Relaxed surfaces of RbErS2 (R-3m)

Miller indices refer to the conventional cell with roughly a = 4.0 Å, c = 23.0 Å. A slab's termination, or an adsorbate's site, needn't be the most stable one. Unless it was free, the lattice is the bulk crystal's, which may come from another functional.

A (10-14) slab (5 Er, 5 Rb and 10 S atoms), relaxed in r2SCAN:
20
Lattice="4.018 0 0 0 8.9431 0 0 0 28.2694" pbc="T T F"
Rb 2.009 3.458 7.863
S 0 6.177 7.969
S 0 0.825 8.407
Er 2.009 7.88 8.43
S 2.009 7.965 11.023
Er 0 0.915 11.146
Rb 0 5.297 11.14
S 2.009 2.725 11.37
S 0 0.829 13.886
Er 2.009 2.666 14.135
Rb 2.009 7.138 14.135
S 0 4.504 14.383
S 2.009 2.608 16.9
Rb 0 0.036 17.129
Er 0 4.417 17.124
S 2.009 6.311 17.246
Er 2.009 6.396 19.839
S 0 4.508 19.862
S 0 8.099 20.301
Rb 2.009 1.875 20.406

A (10-17) slab (14 Er, 14 Rb and 28 S atoms), relaxed in r2SCAN:
56
Lattice="8.0359 0 0 -2.009 11.1524 0 0 0 32.5984" pbc="T T F"
Rb 6.026 10.66 7.85
S -0.012 8.536 8.921
S 4.029 8.536 8.921
S 0.007 4.987 9.446
Er 2.007 6.79 9.432
S 4.01 5.007 9.459
Er 6.029 6.76 9.48
Rb 2.051 2.515 10.212
Rb 5.983 2.514 10.209
S -0.001 0.087 11.16
S 4.019 0.079 11.24
Er 0.013 9.424 11.498
Er 4.005 9.422 11.498
S 2.007 7.568 11.911
S 6.029 7.572 11.943
Rb 0.003 5.047 12.765
Rb 4.014 5.055 12.771
S 2.009 2.612 13.628
S 6.027 2.614 13.626
Er -0.001 0.78 13.873
Er 4.018 0.77 13.879
S -0.01 10.088 14.147
S 4.028 10.086 14.15
Rb 2.007 7.618 15.154
Rb 6.029 7.618 15.162
S 0.001 5.138 16.07
S 4.017 5.137 16.057
Er 2.01 3.289 16.3
Er 6.026 3.291 16.298
S -0.001 1.442 16.528
S 4.019 1.444 16.541
Rb -0.002 10.115 17.436
Rb 4.02 10.114 17.445
S 1.999 7.647 18.448
S 6.037 7.645 18.451
Er 0.001 5.8 18.725
Er 4.018 5.811 18.719
S 2.009 3.967 18.972
S 6.027 3.968 18.97
Rb -0.003 1.534 19.834
Rb 4.021 1.526 19.827
S -0.002 10.161 20.655
S 4.02 10.165 20.687
Er 2.022 8.31 21.1
Er 6.014 8.309 21.1
S 0.001 6.494 21.438
S 4.017 6.501 21.359
Rb 2.052 4.067 22.389
Rb 5.985 4.065 22.387
S 4.026 1.573 23.139
Er -0.002 10.973 23.118
S -0.007 1.594 23.152
Er 4.02 10.943 23.166
S 1.998 9.197 23.677
S 6.039 9.197 23.678
Rb 0.001 7.073 24.749

A (0001) slab (4 Er, 4 Rb and 8 S atoms), relaxed in r2SCAN:
16
Lattice="4.018 0 0 0 6.9593 0 0 0 31.191" pbc="T T F"
Rb 0 0.011 8.299
S 0 2.317 10.324
S 2.009 5.802 10.308
Er 2.009 1.181 11.788
Er 0 4.615 11.759
S 2.009 3.492 13.231
S 0 6.944 13.231
Rb 0 2.314 15.6
Rb 2.009 5.806 15.591
S 2.009 1.175 17.961
S 0 4.627 17.96
Er 2.009 3.504 19.432
Er 0 6.938 19.403
S 0 2.318 20.883
S 2.009 5.802 20.867
Rb 2.009 1.149 22.892

A (10-11) slab (10 Er, 10 Rb and 20 S atoms), relaxed in r2SCAN:
40
Lattice="7.9897 0 0 2.0206 7.7777 0 0 0 33.1015" pbc="T T F"
Rb 2.401 7.692 7.614
S 3.058 1.253 8.71
S 4.052 5.204 8.726
Er 4.784 2.919 9.832
Er 5.836 6.777 9.866
S 6.041 0.52 10.519
S 6.979 4.398 10.594
Rb 0.946 1.882 11.205
Rb 1.922 5.674 11.217
S 3.887 3.129 12.267
S 4.903 7.042 12.276
Er 5.037 0.769 13.116
Er 6.023 4.66 13.125
S 7.076 2.315 14.028
S 8.085 6.2 14.027
Rb 2.004 3.629 14.845
Rb 3.015 7.521 14.833
S 3.96 1.047 15.612
S 4.959 4.938 15.629
Er 6.015 2.589 16.551
Er 7.026 6.477 16.551
S 7.072 0.239 17.472
S 8.071 4.13 17.489
Rb 2.038 1.548 18.256
Rb 3.047 5.434 18.269
S 4.955 2.862 19.073
S 5.966 6.755 19.075
Er 6.008 0.517 19.977
Er 6.994 4.408 19.986
S 8.144 2.049 20.835
S 9.148 5.913 20.826
Rb 3.095 3.295 21.897
Rb 4.14 7.281 21.885
S 5.052 0.779 22.507
S 5.99 4.657 22.582
Er 8.215 6.178 23.235
Er 7.247 2.258 23.269
S 8.973 3.924 24.392
S 10 7.751 24.376
Rb 3.661 5.263 25.488
